Relaxed structures from a DFT study of an O vacancy holding one H in amorphous In-Ga-Zn oxide (In:Ga:Zn = 4:1:1)

They can include metastable forms and reference structures, such as a clean host or a free molecule. Learned potentials proposed many of the starting structures, and made any amorphous part.

A periodic cell (Ga12HIn48O101Zn12, charge +1), relaxed in r2SCAN:
174
Lattice="13.1555 0 0 0 13.1555 0 0 0 13.1555" pbc="T T T"
O 1.121 0.653 0.193
Ga 11.168 1.037 0.176
O 5.006 3.374 0.221
In 3.269 7.4 0.35
In 8.862 3.681 0.501
In 6.981 6.803 0.529
O 9.691 10.982 0.485
In 6.053 1.591 0.803
O 2.381 5.492 0.834
O 9.646 1.704 0.946
O 2.502 11.589 0.945
In 3.017 0.507 1.134
O 12.066 5.164 1.247
In 10.51 6.611 1.179
O 0.911 8.072 1.167
In 0.382 12.027 1.342
O 5.427 10.927 1.405
O 11.654 12.957 1.379
O 7.495 0.092 1.561
O 8.796 7.847 1.603
In 3.924 4.292 1.689
O 7.399 2.964 1.858
In 0.632 6.119 2.035
In 3.647 10.079 2.034
O 6.271 5.736 2.144
O 2.843 2.445 2.249
O 9.635 4.729 2.161
O 3.778 8 2.318
O 4.826 0.534 2.404
In 10.442 11.453 2.415
H 11.71 2.611 2.467
O 12.35 10.693 2.644
Ga 11.472 4.151 2.702
In 8.626 1.434 2.87
O 11.834 7.279 2.902
In 6.327 12.041 2.876
O 1.275 0.145 2.958
In 0.056 8.887 3.128
O 8.503 10.877 3.235
In 0.935 2.263 3.285
O 0.611 4.334 3.282
In 7.726 4.775 3.288
O 1.979 10.106 3.411
In 5.128 6.97 3.493
O 6.326 8.707 3.507
In 8.384 8.691 3.49
O 3.896 5.077 3.639
O 10.08 0.002 3.799
O 1.505 7.003 3.874
In 3.889 1.634 3.958
O 7.32 0.309 4.27
O 8.672 6.518 4.306
O 8.406 3.044 4.435
O 5.185 11.069 4.363
O 5.433 2.836 4.505
O 11.136 4.705 4.485
In 1.62 11.926 4.577
In 2.073 5.103 4.744
In 10.785 6.879 4.66
O 10.133 8.908 4.711
O 12.704 2.023 4.847
O 6.27 5.625 4.839
Zn 8.648 12.103 4.779
In 2.45 8.663 4.972
In 11.672 0.297 5.082
O 2.271 2.773 5.057
O 3.107 0.189 5.211
Ga 5.891 9.522 5.266
O 4.546 8.126 5.423
O 0.158 8.81 5.393
O 12.889 11.848 5.44
Ga 5.074 4.364 5.487
Zn 9.48 4.135 5.589
In 6.971 1.917 5.669
O 7.487 8.591 5.803
Ga 7.387 6.7 5.911
O 2.726 10.623 5.946
In 12.407 3.778 6.016
In 4.48 12.081 6.153
O 0.747 5.164 6.352
O 3.71 5.24 6.41
Zn 12.658 10.235 6.546
O 8.872 11.411 6.524
In 9.315 9.303 6.581
Ga 1.929 1.895 6.662
O 8.409 5.378 6.742
O 11.379 6.694 6.669
In 0.308 7.173 6.811
O 2.382 7.65 6.806
O 5.69 0.561 6.876
O 5.905 10.71 6.927
O 5.983 3.553 6.978
O 11.106 0.44 7.089
O 8.301 1.207 7.093
O 10.615 3.65 7.074
Ga 4.211 7.07 7.059
O 6.118 6.768 7.414
O 1.467 0.291 7.48
O 0.306 2.617 7.516
In 7.427 12.522 7.649
O 11.027 9.953 7.7
Zn 9.905 1.996 7.784
Ga 2.437 10.533 7.759
Zn 10.496 11.837 7.754
O 3.196 2.561 7.89
Zn 12.819 0.479 8.043
In 10.04 5.878 8.063
O 0.683 10.451 8.118
O 8.981 7.97 8.191
O 3.605 11.967 8.204
In 5.223 1.982 8.377
In 7.078 4.684 8.435
In 3.112 4.594 8.467
O 3.457 9.337 8.742
O 3.811 6.558 8.878
O 0.388 7.405 8.888
Zn 7.107 7.791 8.893
In 5.063 10.652 9.112
In 2.513 0.3 9.335
Ga 0.385 3.189 9.262
O 8.984 4.633 9.303
O 9.139 11.945 9.29
O 11.964 12.51 9.427
O 6.674 2.879 9.51
O 6.521 12.206 9.476
In 10.463 8.826 9.563
O 9.842 1.629 9.733
O 1.385 4.707 9.669
In 2.252 7.917 9.684
O 6.662 9.469 9.675
O 11.998 4.017 9.795
O 10.704 6.78 9.894
O 4.3 1.108 10.081
O 0.912 1.644 10.13
In 12.583 6.016 10.088
O 6.841 6.148 10.075
In 0.14 10.888 10.073
Ga 10.361 13.086 10.14
O 4.17 4.188 10.309
Ga 7.837 10.827 10.273
Zn 7.992 2.18 10.653
O 1.685 12.133 10.676
Zn 10.795 3.015 10.843
In 4.901 6.084 10.832
O 9.137 9.655 10.918
O 11.796 9.755 10.869
Zn 8.651 5.397 11.003
O 1.416 9.305 11.079
O 4.536 11.222 11.202
Zn 5.6 12.994 11.203
O 2.92 6.804 11.405
In 4.049 2.59 11.639
O 9.122 3.414 11.683
In 1.764 5.109 11.9
O 0.158 6.44 11.942
O 7.133 1.064 12.048
Ga 0.727 1.777 11.998
O 7.241 11.426 11.951
O 10.38 12.937 11.983
In 2.579 10.851 12.051
O 12.064 2.153 12.21
O 2.041 3.099 12.223
Zn 11.242 11.054 12.382
In 13.022 8.584 12.503
In 5.694 10.139 12.649
O 4.427 0.774 12.745
O 7.058 8.628 12.763
O 8.659 5.789 12.881
O 5.093 6.427 12.87
In 9.082 9.075 12.935
O 13.094 10.786 12.861
O 10.998 8.153 13.036
In 8.451 12.75 12.954
O 3.718 9.36 13.059

A periodic cell (Ga12HIn48O101Zn12, charge +1), relaxed in HSE06:
174
Lattice="13.1555 0 0 0 13.1555 0 0 0 13.1555" pbc="T T T"
O 1.144 0.656 0.191
Ga 11.141 1.06 0.174
O 4.917 3.37 0.257
In 3.477 7.325 0.274
In 8.882 3.706 0.504
In 7.054 6.827 0.522
O 9.683 11.002 0.482
In 6.045 1.624 0.793
O 2.388 5.545 0.812
O 2.483 11.57 0.921
O 9.671 1.76 0.998
In 3.028 0.472 1.118
In 10.562 6.651 1.212
O 12.112 5.221 1.278
O 0.784 8.13 1.252
In 0.368 12.047 1.341
O 11.638 12.953 1.34
O 5.354 10.921 1.441
O 7.482 0.1 1.554
O 8.853 7.863 1.615
In 3.749 4.196 1.703
O 7.4 2.981 1.828
In 3.572 10.016 1.977
O 6.363 5.815 2.144
In 0.674 6.173 2.069
O 9.666 4.741 2.151
O 3.821 7.953 2.237
O 2.786 2.371 2.271
O 4.819 0.559 2.382
H 11.801 2.642 2.448
In 10.431 11.483 2.408
Ga 11.5 4.181 2.697
O 12.328 10.732 2.666
In 8.606 1.452 2.865
In 6.279 12.073 2.863
O 1.213 0.123 2.971
O 11.81 7.293 2.96
In 13.148 8.922 3.149
O 0.693 4.33 3.247
O 8.54 10.868 3.23
In 0.896 2.243 3.312
In 7.748 4.793 3.273
O 1.984 10.084 3.414
In 5.136 6.947 3.468
O 6.345 8.675 3.512
In 8.391 8.694 3.484
O 3.894 5.051 3.594
O 10.083 0.02 3.799
O 1.552 6.985 3.898
In 3.866 1.604 3.97
O 7.315 0.327 4.24
O 8.672 6.499 4.328
O 8.371 3.061 4.425
O 5.292 11.09 4.421
O 11.149 4.701 4.481
O 5.388 2.795 4.556
In 1.617 11.899 4.564
In 2.093 5.082 4.735
In 10.765 6.865 4.686
O 10.108 8.881 4.736
O 6.26 5.608 4.826
Zn 8.634 12.114 4.758
O 12.677 2.026 4.867
In 2.436 8.655 4.976
O 3.147 0.087 5.127
In 11.68 0.283 5.074
O 2.253 2.719 5.068
Ga 5.897 9.5 5.25
O 4.529 8.124 5.379
O 0.155 8.794 5.399
O 12.903 11.85 5.448
Ga 5.096 4.346 5.51
Zn 9.469 4.136 5.586
In 6.958 1.893 5.666
O 7.479 8.591 5.807
Ga 7.364 6.697 5.898
In 12.382 3.779 6.035
O 2.716 10.6 5.957
In 4.475 12.054 6.173
O 0.742 5.146 6.313
O 3.714 5.226 6.394
O 8.825 11.407 6.514
In 9.29 9.322 6.574
Zn 12.655 10.23 6.552
Ga 1.895 1.96 6.714
O 11.4 6.654 6.67
O 8.406 5.402 6.76
In 0.33 7.143 6.798
O 2.393 7.646 6.799
O 5.661 0.562 6.892
O 6.017 3.551 6.987
O 10.591 3.582 7.035
Ga 4.208 7.058 7.026
O 5.885 10.706 6.981
O 11.115 0.402 7.075
O 8.286 1.143 7.057
O 6.09 6.808 7.373
O 1.482 0.338 7.501
O 0.296 2.654 7.555
In 7.369 12.493 7.638
O 11.002 9.969 7.692
Zn 10.434 11.841 7.743
Zn 9.888 1.938 7.758
Ga 2.429 10.512 7.767
O 3.215 2.604 7.875
Zn 12.818 0.446 8.042
In 10.011 5.982 8.067
O 0.674 10.465 8.125
O 8.975 8.007 8.187
O 3.586 11.949 8.214
In 5.217 1.996 8.384
In 7.163 4.618 8.431
In 3.123 4.604 8.474
Zn 7.082 7.798 8.849
O 3.425 9.342 8.792
O 3.819 6.551 8.864
O 0.442 7.362 8.866
In 5.048 10.64 9.127
Ga 0.409 3.2 9.305
O 9.065 4.658 9.302
O 9.137 11.929 9.311
In 2.512 0.279 9.35
O 6.742 2.821 9.458
O 6.515 12.189 9.483
O 11.974 12.53 9.46
In 10.447 8.888 9.567
O 9.847 1.619 9.722
O 1.424 4.705 9.692
In 2.26 7.901 9.713
O 6.637 9.455 9.689
O 12.043 4.044 9.857
O 10.747 6.86 9.853
O 6.87 6.108 9.996
O 4.28 1.123 10.076
In 12.581 6.047 10.082
In 0.133 10.888 10.072
Ga 10.357 13.079 10.144
O 0.956 1.662 10.166
O 4.243 4.135 10.261
Ga 7.812 10.815 10.282
Zn 8.004 2.146 10.673
In 4.941 6.035 10.749
O 1.687 12.103 10.667
Zn 10.78 3.027 10.814
O 9.102 9.637 10.928
O 11.769 9.813 10.873
Zn 8.646 5.386 11
O 1.392 9.287 11.095
O 4.529 11.216 11.222
Zn 5.582 12.998 11.201
O 2.972 6.758 11.39
In 4.011 2.599 11.643
O 9.112 3.407 11.691
In 1.728 5.143 11.914
O 0.169 6.491 11.919
Ga 0.724 1.8 12.025
In 2.573 10.826 12.034
O 7.217 11.432 11.953
O 10.333 12.972 11.989
O 7.121 1.062 12.067
O 12.06 2.155 12.214
O 2.026 3.144 12.247
Zn 11.244 11.103 12.397
In 13.016 8.614 12.543
O 4.421 0.794 12.738
O 5.239 6.423 12.745
In 5.687 10.165 12.686
O 8.687 5.793 12.87
O 7.075 8.693 12.864
In 9.104 9.094 12.947
O 13.084 10.797 12.88
O 11 8.164 13.031
O 3.715 9.329 13.027
In 8.423 12.735 12.957

A periodic cell (Ga12HIn48O101Zn12, net moment 1 μB), relaxed in r2SCAN:
174
Lattice="13.1555 0 0 0 13.1555 0 0 0 13.1555" pbc="T T T"
O 1.227 0.473 0.101
O 5.01 3.381 0.199
In 3.246 7.371 0.295
In 8.785 3.738 0.397
In 6.968 6.84 0.468
O 9.757 10.944 0.499
O 9.586 1.655 0.655
In 6.078 1.599 0.772
O 2.367 5.445 0.821
O 2.533 11.492 0.902
Ga 11.426 1.531 1.065
O 0.938 7.952 1.121
In 3.063 0.414 1.161
In 10.495 6.606 1.155
O 11.959 5 1.328
In 0.392 12.005 1.321
O 5.473 10.933 1.432
O 7.556 0.163 1.541
H 12.988 2.174 1.646
O 8.81 7.9 1.596
In 3.905 4.26 1.679
O 11.624 12.956 1.715
O 7.375 3.05 1.794
In 0.579 5.991 2.018
In 3.686 10.03 1.966
O 9.485 4.841 2.099
O 6.258 5.825 2.114
O 2.887 2.416 2.226
O 3.792 7.966 2.241
O 4.89 0.539 2.432
In 10.561 11.206 2.384
O 12.485 10.578 2.644
In 8.715 1.676 2.758
O 10.795 2.335 2.806
Ga 11.159 4.147 2.776
In 6.422 12.119 2.834
O 1.458 0.057 2.901
O 11.853 7.25 2.858
In 0.901 2.246 3.138
In 0.208 8.773 3.086
O 8.634 10.958 3.248
In 7.671 4.875 3.285
O 0.642 4.344 3.363
O 2.083 10.071 3.421
In 5.102 7.001 3.483
In 8.357 8.7 3.488
O 6.298 8.763 3.516
O 3.921 5.061 3.637
O 1.539 7.022 3.85
In 3.874 1.635 3.958
O 7.702 0.458 4.223
O 8.674 6.59 4.299
O 8.343 3.211 4.437
O 5.45 2.817 4.498
O 11.11 4.765 4.523
O 5.477 11.23 4.459
In 10.804 6.952 4.641
In 1.681 11.921 4.57
In 2.088 5.101 4.746
O 10.136 8.977 4.668
O 6.249 5.673 4.836
Zn 8.764 12.122 4.785
In 11.611 0.274 4.911
O 12.847 1.915 4.864
In 2.457 8.671 5.025
O 2.309 2.783 5.05
O 3.159 0.202 5.268
Ga 5.891 9.543 5.307
Ga 5.063 4.367 5.446
O 4.535 8.111 5.398
O 0.18 8.785 5.384
O 12.938 11.899 5.438
Zn 9.488 4.161 5.617
In 7.038 1.98 5.651
O 7.515 8.624 5.778
In 12.476 3.717 5.933
Ga 7.381 6.739 5.907
O 2.776 10.636 5.95
In 4.559 12.102 6.205
O 0.736 5.174 6.347
O 3.707 5.247 6.398
Zn 12.693 10.25 6.487
O 8.839 11.455 6.529
Ga 1.959 1.851 6.616
In 9.329 9.334 6.568
O 8.399 5.418 6.719
O 11.353 6.815 6.662
In 0.301 7.174 6.836
O 5.821 0.564 6.874
O 2.386 7.669 6.868
O 11.086 0.481 6.977
O 5.965 3.58 6.961
O 5.735 10.521 6.976
O 8.37 1.412 7.144
O 10.705 3.733 7.061
Ga 4.219 7.061 7.058
O 6.118 6.824 7.404
O 1.5 0.27 7.481
O 0.322 2.591 7.518
O 11.052 9.957 7.648
Zn 10.57 11.85 7.684
Ga 2.493 10.546 7.771
In 7.614 12.73 7.771
Zn 12.82 0.457 7.859
Zn 10.019 2.111 7.851
O 3.205 2.534 7.874
In 10.05 5.886 8.013
O 0.727 10.362 8.066
O 8.988 7.996 8.179
O 3.64 11.994 8.225
In 5.228 1.991 8.366
In 7.068 4.702 8.412
In 3.08 4.566 8.451
O 3.451 9.359 8.825
O 3.805 6.527 8.868
O 0.349 7.327 8.922
Zn 7.111 7.828 8.909
In 5.106 10.653 9.112
O 8.979 4.625 9.217
O 9.158 11.966 9.204
Ga 0.354 3.112 9.287
O 11.993 12.454 9.26
In 2.501 0.31 9.355
O 6.682 2.889 9.488
In 10.479 8.798 9.536
O 6.557 12.237 9.467
O 1.357 4.645 9.656
In 2.232 7.89 9.662
O 6.713 9.505 9.725
O 9.928 1.622 9.759
O 11.988 3.896 9.938
O 10.653 6.726 9.913
O 6.841 6.164 10.039
In 0.157 10.843 10
O 4.307 1.111 10.079
In 12.532 5.921 10.118
Ga 10.435 13.05 10.082
O 0.88 1.595 10.202
O 4.139 4.159 10.303
Ga 7.889 10.881 10.298
Zn 8.052 2.248 10.611
O 1.715 12.04 10.605
In 4.896 6.053 10.796
O 11.857 9.672 10.81
Zn 8.787 5.461 10.915
O 9.203 9.7 10.897
Zn 10.905 2.808 11.11
O 1.428 9.261 11.094
O 4.598 11.265 11.202
Zn 5.683 13.033 11.203
O 2.887 6.752 11.379
O 9.179 3.515 11.605
In 4.034 2.561 11.651
O 10.426 12.733 11.835
In 1.755 5.048 11.879
O 7.163 1.146 12.01
O 0.119 6.351 11.97
In 2.637 10.811 12.004
O 7.346 11.527 11.982
Ga 0.694 1.73 12.087
O 2.034 3.048 12.259
Zn 11.255 11.051 12.286
O 12.084 2.102 12.502
In 13.03 8.545 12.482
In 5.772 10.222 12.643
O 7.089 8.669 12.729
O 4.46 0.751 12.763
O 8.658 5.854 12.811
O 5.095 6.422 12.817
In 9.113 9.095 12.91
O 13.049 10.726 12.896
In 8.648 12.929 12.932
O 11.004 8.097 12.986
O 3.807 9.322 12.993

A periodic cell (Ga12HIn48O101Zn12, net moment 1 μB), relaxed in HSE06:
174
Lattice="13.1555 0 0 0 13.1555 0 0 0 13.1555" pbc="T T T"
O 1.221 0.492 0.121
O 4.925 3.38 0.224
In 3.466 7.287 0.214
In 8.795 3.751 0.399
In 7.053 6.873 0.46
O 9.754 10.986 0.526
O 9.553 1.645 0.648
In 6.069 1.633 0.737
O 2.372 5.505 0.793
O 2.501 11.484 0.858
In 3.055 0.392 1.14
Ga 11.396 1.542 1.053
In 10.521 6.652 1.191
O 0.792 8.003 1.2
In 0.363 12.026 1.343
O 11.975 5.061 1.365
O 7.513 0.158 1.512
O 5.349 10.89 1.488
O 8.836 7.921 1.609
H 12.98 2.188 1.669
In 3.727 4.164 1.68
O 11.603 12.972 1.674
O 7.374 3.057 1.764
In 3.54 9.95 1.884
In 0.598 6.048 2.039
O 9.482 4.868 2.074
O 6.344 5.917 2.11
O 2.838 2.332 2.248
O 3.815 7.916 2.16
O 4.874 0.565 2.377
In 10.527 11.285 2.432
In 8.694 1.677 2.747
O 12.446 10.652 2.739
O 10.76 2.37 2.755
Ga 11.135 4.171 2.76
In 6.32 12.162 2.754
O 1.387 0.022 2.927
O 11.798 7.28 2.917
In 0.118 8.811 3.109
In 0.867 2.225 3.164
O 0.781 4.348 3.28
In 7.679 4.895 3.271
O 8.662 10.91 3.257
O 2.054 10.052 3.407
In 5.104 6.98 3.451
In 8.358 8.708 3.492
O 6.291 8.757 3.543
O 3.924 5.04 3.57
O 1.543 7.04 3.852
In 3.871 1.602 3.969
O 7.719 0.511 4.204
O 8.661 6.581 4.311
O 8.32 3.244 4.424
O 11.109 4.773 4.506
O 5.413 2.78 4.562
In 1.689 11.892 4.572
In 2.125 5.12 4.701
In 10.77 6.945 4.678
O 10.105 8.949 4.726
O 6.066 11.344 4.658
O 6.239 5.648 4.82
In 11.603 0.298 4.896
O 12.782 1.983 4.865
Zn 8.145 11.885 4.859
O 2.306 2.681 5.044
In 2.438 8.657 5.005
O 3.374 13.092 5.022
O 4.495 8.06 5.313
Ga 5.908 9.467 5.321
O 0.166 8.788 5.393
Ga 5.087 4.348 5.485
In 7.056 1.965 5.637
Zn 9.48 4.159 5.619
O 13.002 12.001 5.612
O 7.52 8.597 5.795
In 12.459 3.774 5.943
Ga 7.362 6.715 5.896
O 2.757 10.591 5.932
O 0.741 5.22 6.24
In 4.643 12.063 6.242
O 3.702 5.24 6.372
Zn 12.666 10.22 6.5
In 9.295 9.346 6.591
O 8.695 11.438 6.612
Ga 1.891 2.03 6.709
O 8.399 5.431 6.741
O 11.384 6.776 6.668
In 0.326 7.167 6.822
O 5.849 0.561 6.924
O 2.4 7.706 6.87
O 11.105 0.42 6.961
O 6 3.584 6.981
O 10.704 3.731 7.043
Ga 4.208 7.054 7.011
O 5.496 10.316 6.971
O 8.409 1.466 7.13
O 6.082 6.87 7.353
O 1.579 0.384 7.466
O 0.387 2.797 7.53
Zn 12.918 13.081 7.594
O 11.02 9.975 7.65
Ga 2.513 10.507 7.748
Zn 10.451 11.847 7.66
Zn 10.117 2.071 7.829
O 3.252 2.625 7.854
In 7.663 12.866 7.882
In 10.045 5.941 8.016
O 0.729 10.509 8.046
O 8.996 8.01 8.192
O 3.641 11.975 8.218
In 5.215 2.017 8.375
In 7.165 4.61 8.416
In 3.091 4.596 8.478
Zn 7.09 7.823 8.849
O 3.813 6.534 8.851
O 0.399 7.31 8.901
O 3.375 9.393 8.935
In 5.08 10.623 9.135
O 9.061 4.633 9.224
O 9.155 12.011 9.249
O 12.022 12.386 9.247
Ga 0.381 3.114 9.324
In 2.49 0.281 9.363
O 6.767 2.796 9.436
O 6.541 12.205 9.463
In 10.459 8.831 9.562
O 9.991 1.615 9.75
O 1.398 4.654 9.707
In 2.241 7.862 9.711
O 6.704 9.496 9.703
O 6.876 6.121 9.948
O 10.697 6.773 9.882
O 12.04 3.926 9.984
In 0.162 10.804 10.011
O 4.277 1.123 10.063
In 12.546 5.948 10.107
Ga 10.511 13.049 10.074
O 0.948 1.627 10.248
O 4.24 4.108 10.246
Ga 7.86 10.877 10.31
Zn 8.097 2.213 10.631
O 1.705 12.02 10.608
In 4.953 6.005 10.714
O 11.844 9.688 10.829
Zn 8.803 5.453 10.913
O 9.178 9.709 10.912
Zn 10.918 2.828 11.101
O 1.403 9.24 11.124
O 4.599 11.256 11.224
Zn 5.664 13.039 11.194
O 2.952 6.695 11.365
In 3.998 2.569 11.643
O 9.183 3.505 11.617
O 10.42 12.751 11.827
In 1.715 5.08 11.903
O 0.13 6.406 11.944
O 7.151 1.142 12.007
In 2.636 10.788 11.974
O 7.324 11.534 11.994
Ga 0.701 1.762 12.121
O 2.035 3.096 12.301
Zn 11.261 11.099 12.326
O 12.089 2.132 12.521
In 13.005 8.569 12.524
O 4.444 0.77 12.746
O 5.252 6.425 12.692
In 5.76 10.251 12.692
O 8.683 5.854 12.794
O 7.104 8.739 12.81
In 9.127 9.148 12.94
O 13.025 10.727 12.95
In 8.641 12.933 12.925
O 10.982 8.114 12.991
O 3.8 9.291 12.95

A periodic cell (Ga12HIn48O101Zn12, charge -1), relaxed in r2SCAN:
174
Lattice="13.1555 0 0 0 13.1555 0 0 0 13.1555" pbc="T T T"
O 1.274 0.454 0.023
O 4.945 3.407 0.231
In 3.41 7.309 0.205
In 7.098 6.881 0.442
In 8.939 3.752 0.503
O 9.642 11.092 0.588
In 6.067 1.667 0.833
O 2.34 5.483 0.769
O 2.54 11.411 0.811
Ga 11.765 1.559 0.975
In 3.073 0.363 1.145
O 9.926 1.926 1.153
In 10.477 6.688 1.204
O 0.803 8.044 1.153
In 0.465 11.899 1.232
O 11.693 12.849 1.206
O 11.947 5.1 1.342
O 5.456 10.979 1.382
O 7.558 0.214 1.569
O 8.797 7.982 1.583
In 3.72 4.181 1.677
O 7.439 3.038 1.815
In 0.583 6.081 2.014
In 3.708 9.991 1.956
O 6.342 5.899 2.086
O 2.717 2.376 2.197
O 9.507 4.932 2.191
O 3.761 7.916 2.177
O 4.828 0.588 2.435
O 12.376 10.621 2.507
In 10.471 11.456 2.498
In 0.557 2.228 2.687
Ga 11.214 4.281 2.845
O 1.449 13.105 2.802
In 8.725 1.553 2.894
O 11.78 7.315 2.915
In 6.367 12.118 2.862
In 0.096 8.845 3.091
H 10.966 2.795 3.228
O 0.641 4.33 3.254
In 7.655 4.852 3.279
O 8.46 10.958 3.268
In 5.092 6.969 3.432
O 2.042 10.048 3.371
O 6.235 8.762 3.452
In 8.309 8.759 3.479
O 3.893 5.059 3.578
O 10.185 0.013 3.831
O 1.508 7.004 3.852
In 3.729 1.684 3.95
O 7.394 0.419 4.237
O 8.647 6.617 4.347
O 8.366 3.159 4.431
O 5.229 11.162 4.358
O 5.383 2.825 4.468
In 1.665 11.898 4.523
O 11.136 4.939 4.603
In 2.059 5.046 4.695
In 10.773 7.061 4.727
O 10.089 9.06 4.683
O 12.933 1.987 4.772
O 6.232 5.636 4.817
Zn 8.666 12.2 4.793
In 2.411 8.66 4.989
In 11.786 0.348 5.131
O 2.437 2.895 5.185
Ga 5.805 9.529 5.232
O 3.076 0.215 5.26
O 4.482 8.085 5.323
O 12.904 11.801 5.35
Ga 5.013 4.357 5.436
O 0.13 8.787 5.383
In 6.944 1.982 5.631
Zn 9.491 4.202 5.564
O 7.458 8.653 5.72
In 12.488 3.742 5.892
Ga 7.359 6.742 5.886
O 2.696 10.62 5.951
In 4.499 12.102 6.16
O 0.735 5.191 6.303
O 3.694 5.275 6.386
O 8.8 11.516 6.542
Ga 1.922 1.861 6.621
In 9.231 9.408 6.56
Zn 12.684 10.242 6.553
O 8.359 5.392 6.736
O 11.346 6.87 6.762
In 0.313 7.162 6.82
O 5.771 0.563 6.882
O 2.384 7.722 6.87
O 5.688 10.519 6.896
O 8.419 1.401 6.988
O 5.904 3.571 6.976
O 10.703 3.727 7.009
Ga 4.199 7.08 7.023
O 11.176 0.475 7.128
O 6.087 6.894 7.343
O 1.433 0.269 7.472
O 0.314 2.64 7.488
O 10.987 9.99 7.632
Zn 10.538 11.863 7.713
Zn 9.991 2.138 7.83
Ga 2.438 10.525 7.785
In 7.593 12.815 7.759
O 3.167 2.468 7.944
In 10.048 5.804 8.005
O 8.966 7.992 8.127
O 0.681 10.389 8.148
Zn 12.847 0.448 8.187
O 3.627 11.971 8.185
In 5.19 1.972 8.396
In 3.154 4.541 8.418
In 7.128 4.57 8.418
Zn 7.102 7.791 8.843
O 3.443 9.367 8.843
O 3.842 6.52 8.852
O 0.48 7.145 8.886
In 5.132 10.632 9.038
Ga 0.387 3.194 9.237
O 9.039 4.479 9.221
O 9.126 12.063 9.19
In 2.513 0.274 9.308
O 6.843 2.675 9.362
O 6.541 12.235 9.429
In 10.423 8.767 9.486
O 11.959 12.374 9.465
O 6.786 9.508 9.636
O 9.991 1.667 9.717
O 1.504 4.583 9.686
In 2.268 7.858 9.681
O 12.044 4.016 9.902
O 6.917 6.102 9.945
O 10.481 6.65 9.961
O 4.303 1.063 10.104
O 0.819 1.567 10.071
Ga 10.386 13.086 10.117
O 4.389 4.055 10.165
In 12.442 6.076 10.162
In 0.098 10.748 10.174
Ga 7.907 10.902 10.24
O 12.145 9.049 10.499
O 1.732 11.996 10.564
Zn 8.118 2.241 10.667
In 4.972 6.001 10.718
Zn 8.922 5.426 10.911
O 9.361 9.893 10.87
Zn 10.967 2.865 11.027
O 1.541 9.197 11.181
O 4.659 11.221 11.15
Zn 5.67 13.014 11.2
O 2.954 6.648 11.356
In 4.081 2.557 11.633
O 9.254 3.448 11.694
In 1.701 5.03 11.856
In 2.743 10.77 11.917
O 7.3 11.521 11.915
O 10.231 13.017 11.891
Ga 0.77 1.677 11.958
O 0.108 6.344 11.996
O 7.16 1.185 12.06
O 2.076 3.024 12.175
O 12.185 2.121 12.365
In 12.988 8.545 12.457
O 7.215 8.689 12.619
In 5.816 10.175 12.63
O 12.938 10.793 12.594
O 5.255 6.463 12.702
Zn 11.279 11.664 12.716
O 4.501 0.755 12.775
O 8.76 5.828 12.822
In 9.206 9.23 12.886
O 10.987 8.149 13.005
O 3.901 9.282 12.966
In 8.486 12.873 12.959
